Relaxed surfaces of S3Rb2La2 (R-3m)

Miller indices refer to the conventional cell with roughly a = 4.2 Å, c = 46.6 Å. A slab's termination, or an adsorbate's site, needn't be the most stable one. Unless it was free, the lattice is the bulk crystal's, which may come from another functional.

A (0001) slab (2 La, 2 Rb and 3 S atoms), relaxed in r2SCAN+rVV10:
7
Lattice="4.2324 0 0 -2.1162 3.6654 0 0 0 26.7487" pbc="T T F"
Rb 0 0 7.972
S 0 2.444 10.089
La 2.116 1.222 11.701
S 0 0 13.374
La 0 2.444 15.047
S 2.116 1.222 16.66
Rb 0 0 18.777
